Relaxed structures: P63/mmc LiNbO2(0001) on P42/mnm TiO2(110)

8 cells of LiNbO2(0001) on 3 of TiO2(110), with [2-1-10] along [001]; the film is strained by +2.1% and −3.0% in the plane and +0.3% along its normal. The learned potential PET-MAD placed the film on the substrate, for up to three pairs of terminations. DFT then relaxed up to 6 Å on each side of the interface, with the rest of the substrate held and the rest of the film rigid, and the same atoms of each slab alone.

The strained slab of P63/mmc LiNbO2(0001) alone (32 Li, 32 Nb and 64 O atoms), relaxed in r2SCAN+rVV10:
128
Lattice="2.9574 0 0 0 19.463 0 0 0 33.6" pbc="T T F"
Li 1.523 1.267 6.761
Li 1.523 6.133 6.761
Li 1.523 10.998 6.761
Li 1.523 15.864 6.761
O 0.045 2.052 7.636
O 0.045 6.918 7.636
O 0.045 11.784 7.636
O 0.045 16.649 7.636
O 1.523 4.543 7.707
O 1.523 9.408 7.707
O 1.523 14.274 7.707
O 1.523 19.14 7.707
Nb 0.045 0.45 9.015
Nb 1.523 2.904 8.975
Nb 0.045 5.316 9.015
Nb 1.523 7.769 8.975
Nb 0.045 10.182 9.015
Nb 1.523 12.635 8.975
Nb 0.045 15.048 9.015
Nb 1.523 17.501 8.975
O 0.045 2.095 10.315
O 1.523 4.51 10.334
O 0.045 6.961 10.314
O 1.523 9.376 10.334
O 0.045 11.826 10.315
O 1.523 14.242 10.334
O 0.045 16.692 10.314
O 1.523 19.108 10.334
Li 1.523 1.26 11.595
Li 0.044 3.68 11.597
Li 1.523 6.125 11.595
Li 0.044 8.546 11.597
Li 1.523 10.991 11.595
Li 0.044 13.412 11.597
Li 1.523 15.857 11.595
Li 0.044 18.278 11.597
O 0.043 0.421 12.872
O 1.522 2.854 12.872
O 0.043 5.287 12.872
O 1.522 7.719 12.872
O 0.043 10.152 12.872
O 1.522 12.585 12.872
O 0.043 15.018 12.872
O 1.522 17.451 12.872
Nb 0.044 2.053 14.2
Nb 1.522 4.486 14.2
Nb 0.044 6.919 14.2
Nb 1.522 9.352 14.2
Nb 0.044 11.784 14.2
Nb 1.522 14.217 14.2
Nb 0.044 16.65 14.2
Nb 1.522 19.083 14.2
O 0.044 0.42 15.528
O 1.523 2.853 15.528
O 0.044 5.286 15.528
O 1.523 7.718 15.528
O 0.044 10.151 15.528
O 1.523 12.584 15.528
O 0.044 15.017 15.528
O 1.523 17.45 15.528
Li 1.524 1.242 16.8
Li 0.045 3.675 16.8
Li 1.524 6.107 16.8
Li 0.045 8.54 16.8
Li 1.524 10.973 16.8
Li 0.045 13.406 16.8
Li 1.524 15.839 16.8
Li 0.045 18.272 16.8
O 0.047 2.063 18.073
O 1.526 4.496 18.073
O 0.047 6.929 18.073
O 1.526 9.362 18.073
O 0.047 11.794 18.073
O 1.526 14.227 18.073
O 0.047 16.66 18.073
O 1.526 19.093 18.073
Nb 0.047 0.431 19.4
Nb 1.526 2.864 19.4
Nb 0.047 5.297 19.4
Nb 1.526 7.73 19.4
Nb 0.047 10.163 19.4
Nb 1.526 12.596 19.4
Nb 0.047 15.028 19.4
Nb 1.526 17.461 19.4
O 0.046 2.064 20.726
O 1.525 4.497 20.726
O 0.046 6.93 20.726
O 1.525 9.363 20.726
O 0.046 11.796 20.726
O 1.525 14.229 20.726
O 0.046 16.662 20.726
O 1.525 19.095 20.726
Li 1.529 1.24 21.998
Li 0.053 3.662 21.996
Li 1.529 6.106 21.998
Li 0.053 8.528 21.996
Li 1.529 10.972 21.998
Li 0.053 13.394 21.996
Li 1.529 15.837 21.998
Li 0.053 18.259 21.996
O 0.043 0.422 23.238
O 0.043 5.287 23.238
O 0.043 10.153 23.238
O 0.043 15.019 23.238
O 1.522 2.833 23.265
O 1.522 7.698 23.265
O 1.522 12.564 23.265
O 1.522 17.43 23.265
Nb 0.044 2.029 24.602
Nb 1.523 4.485 24.559
Nb 0.044 6.895 24.602
Nb 1.523 9.351 24.559
Nb 0.044 11.76 24.602
Nb 1.523 14.216 24.559
Nb 0.044 16.626 24.602
Nb 1.523 19.082 24.559
O 0.044 0.393 25.869
O 1.523 2.864 25.937
O 0.044 5.259 25.869
O 1.523 7.73 25.937
O 0.044 10.125 25.869
O 1.523 12.595 25.937
O 0.044 14.991 25.869
O 1.523 17.461 25.937
Li 0.044 3.677 26.778
Li 0.044 8.543 26.778
Li 0.044 13.409 26.778
Li 0.044 18.274 26.778
